Relaxed point defects in ONdSeCuLi2S (Pmmn)

Each is one defect in a periodic cell, named by the atoms that it adds and removes. Nearby atoms may have rearranged, and its site needn't be the most stable one. Unless it was free, the lattice is the bulk crystal's, which may come from another functional.

N in place of one O atom (Cu16Li32NNd16O15S16Se16, charge -1), relaxed in r2SCAN+rVV10:
112
Lattice="7.9816 -7.9661 0 7.9816 7.9661 0 0 0 14.3247" pbc="T T T"
N 8.978 -4.982 0.017
O 4.987 -0.996 0.011
O 12.972 -0.995 0.011
O 4.993 2.986 0.034
O 8.979 2.987 0.01
O 12.965 2.985 0.034
Nd 8.979 -6.93 1.182
Nd 4.993 -2.984 1.197
Nd 8.979 -3.03 1.179
Nd 12.964 -2.983 1.196
Nd 4.98 0.993 1.201
Nd 8.979 0.983 1.185
Nd 12.976 0.993 1.201
Nd 8.979 4.994 1.186
Se 6.967 -4.98 2.916
Se 2.996 -1 2.905
Se 6.983 -0.992 2.904
Se 10.976 -0.991 2.905
Se 3.007 2.986 2.915
Se 6.987 2.987 2.902
Se 10.97 2.987 2.9
Se 6.98 6.966 2.905
Cu 4.986 -4.977 4.386
Cu 8.978 -4.978 4.374
Li 2.994 -2.988 4.408
Li 6.982 -2.985 4.406
Li 10.976 -2.984 4.406
Cu 4.988 -0.994 4.381
Cu 8.979 -0.989 4.382
Cu 12.97 -0.994 4.381
Li 2.994 0.994 4.406
Li 6.982 0.998 4.408
Li 10.976 0.998 4.408
Li 14.963 0.994 4.407
Cu 4.989 2.989 4.386
Cu 8.979 2.989 4.382
Li 6.982 4.978 4.408
Cu 8.979 6.966 4.381
S 4.987 -2.987 5.761
S 8.979 -2.986 5.753
S 0.997 0.995 5.753
S 4.989 0.996 5.76
S 8.979 0.998 5.757
S 12.968 0.996 5.761
S 4.989 4.979 5.761
S 8.979 4.977 5.757
Li 4.989 -4.978 7.146
Li 8.979 -4.978 7.141
Li 0.997 -0.995 7.138
Li 4.988 -0.995 7.14
Li 8.979 -0.995 7.138
Li 12.97 -0.995 7.14
Li 4.987 2.988 7.146
Li 8.979 2.988 7.143
Li 6.984 -6.971 7.181
Li 6.984 -2.99 7.181
Li 10.974 -2.99 7.181
Li 2.992 0.995 7.181
Li 6.983 0.995 7.181
Li 10.975 0.996 7.181
Li 6.983 4.976 7.182
Li 10.974 4.976 7.181
S 6.983 -4.981 8.569
S 2.993 -1 8.561
S 6.983 -0.995 8.561
S 10.975 -0.995 8.561
S 2.993 2.986 8.569
S 6.983 2.986 8.568
S 10.975 2.986 8.568
S 6.983 6.967 8.561
Li 4.991 -4.981 9.924
Li 8.979 -4.981 9.921
Cu 2.995 -2.988 9.941
Cu 6.981 -2.985 9.938
Cu 10.976 -2.985 9.938
Li 4.988 -0.997 9.913
Li 8.979 -0.989 9.908
Li 12.97 -0.997 9.913
Cu 2.994 0.988 9.938
Cu 6.98 0.991 9.941
Cu 10.976 0.992 9.941
Cu 14.964 0.988 9.939
Li 4.985 2.986 9.924
Li 8.979 2.986 9.916
Cu 6.982 4.978 9.941
Li 8.979 6.96 9.908
Se 4.983 -2.985 11.419
Se 8.979 -2.973 11.403
Se 0.998 0.98 11.404
Se 4.991 0.992 11.42
Se 8.978 1.002 11.42
Se 12.966 0.992 11.42
Se 4.993 4.981 11.419
Se 8.979 4.973 11.421
Nd 7.033 -4.98 13.149
Nd 2.994 -0.994 13.124
Nd 6.981 -1.002 13.125
Nd 10.978 -1.003 13.125
Nd 14.964 -0.993 13.123
Nd 6.968 2.988 13.137
Nd 10.99 2.986 13.137
Nd 10.923 -4.982 13.15
O 2.994 -2.987 14.312
O 6.953 -2.956 14.313
O 11.004 -2.958 14.312
O 8.979 -0.988 14.311
O 3.023 0.963 14.313
O 6.981 0.996 14.314
O 10.977 0.996 14.313
O 14.935 0.965 14.313
O 6.982 4.98 14.313
O 8.979 6.961 14.31

N in place of one O atom (Cu16Li32NNd16O15S16Se16, charge +1), loosely relaxed in r2SCAN+rVV10:
112
Lattice="7.9816 -7.9661 0 7.9816 7.9661 0 0 0 14.3247" pbc="T T T"
N 9.341 -5.339 0.008
O 5.005 -4.992 0.013
O 8.997 -1.019 0.015
O 12.971 -0.999 0.012
O 4.887 -0.891 0.016
O 6.98 0.988 0.011
O 8.996 2.973 0.013
O 1.012 -0.988 0.068
O 14.935 0.953 0.059
Nd 9.097 -3.06 1.173
Nd 5.006 -2.992 1.161
Nd 8.985 0.973 1.208
Nd 12.93 0.986 1.226
Nd 5.012 1.075 1.23
Nd 8.988 4.945 1.207
Nd 4.996 4.973 1.183
Nd 8.793 -7.089 1.476
Se 6.975 -4.981 2.895
Se 2.999 -0.983 2.871
Se 6.969 -1.008 2.856
Se 10.955 -1.02 2.879
Se 3.009 2.984 2.908
Se 6.973 2.965 2.884
Se 10.977 2.992 2.879
Se 6.919 6.906 2.949
Cu 8.975 -4.974 4.386
Li 2.998 -2.984 4.399
Li 6.98 -2.981 4.397
Li 10.972 -2.999 4.42
Cu 4.998 -0.994 4.378
Cu 8.958 -1.005 4.366
Cu 12.914 -1.009 4.427
Li 3.006 0.993 4.423
Li 6.979 0.975 4.404
Li 10.962 0.987 4.4
Li 14.925 0.985 4.439
Cu 4.975 2.98 4.394
Cu 8.987 2.973 4.38
Cu 12.949 2.988 4.393
Li 6.964 4.929 4.436
Cu 8.975 6.944 4.382
S 8.974 -6.974 5.731
S 4.985 -2.985 5.738
S 8.972 -2.985 5.744
S 8.975 0.99 5.736
S 8.983 4.969 5.736
S 4.992 0.989 5.754
S 12.947 0.998 5.753
S 4.977 4.967 5.77
Li 8.977 -4.975 7.14
Li 1.005 -0.996 7.133
Li 4.99 -0.997 7.147
Li 8.978 -0.994 7.14
Li 12.969 -0.997 7.147
Li 4.99 2.982 7.15
Li 8.99 2.984 7.143
Li 6.98 -6.963 7.178
Li 4.984 -4.972 7.15
Li 2.996 -2.988 7.184
Li 6.98 -2.983 7.175
Li 10.968 -2.986 7.188
Li 2.993 0.995 7.183
Li 6.988 0.992 7.177
Li 10.967 1.002 7.186
Li 6.986 4.979 7.174
S 6.98 -4.969 8.573
S 3 -0.997 8.577
S 6.983 -0.991 8.585
S 10.976 -0.982 8.585
S 2.997 2.991 8.592
S 7.002 2.983 8.576
S 10.983 2.995 8.593
S 6.996 6.979 8.551
Cu 7.005 -6.965 9.929
Li 5.002 -4.958 9.934
Li 8.965 -4.979 9.903
Cu 6.968 -2.981 9.938
Cu 10.984 -2.958 9.936
Li 1 -0.995 9.896
Li 4.99 -0.997 9.93
Li 8.977 -0.988 9.915
Li 12.995 -0.945 9.89
Cu 3.003 0.99 9.93
Cu 6.995 0.994 9.938
Li 5.021 2.993 9.897
Li 8.993 2.992 9.924
Cu 7.033 4.99 9.888
Cu 3.02 -2.974 9.965
Cu 10.983 1.012 9.951
Se 8.974 -2.983 11.43
Se 0.996 0.98 11.411
Se 8.977 0.994 11.442
Se 12.996 1.017 11.444
Se 5.056 5.039 11.378
Se 8.996 4.993 11.444
Se 5.006 -2.972 11.472
Se 4.977 0.998 11.455
Nd 11.095 -4.798 12.852
Nd 7.05 -5.094 13.144
Nd 2.907 -0.994 13.115
Nd 10.987 -0.958 13.094
Nd 7.018 2.976 13.121
Nd 10.997 2.987 13.114
Nd 6.987 6.964 13.142
Nd 6.996 -1.015 13.164
O 11.021 -2.958 14.245
O 7.072 -3.076 14.313
O 3 -2.972 14.288
O 10.973 0.999 14.311
O 2.451 1.512 14.308
O 4.977 2.965 14.286
O 6.992 4.969 14.315
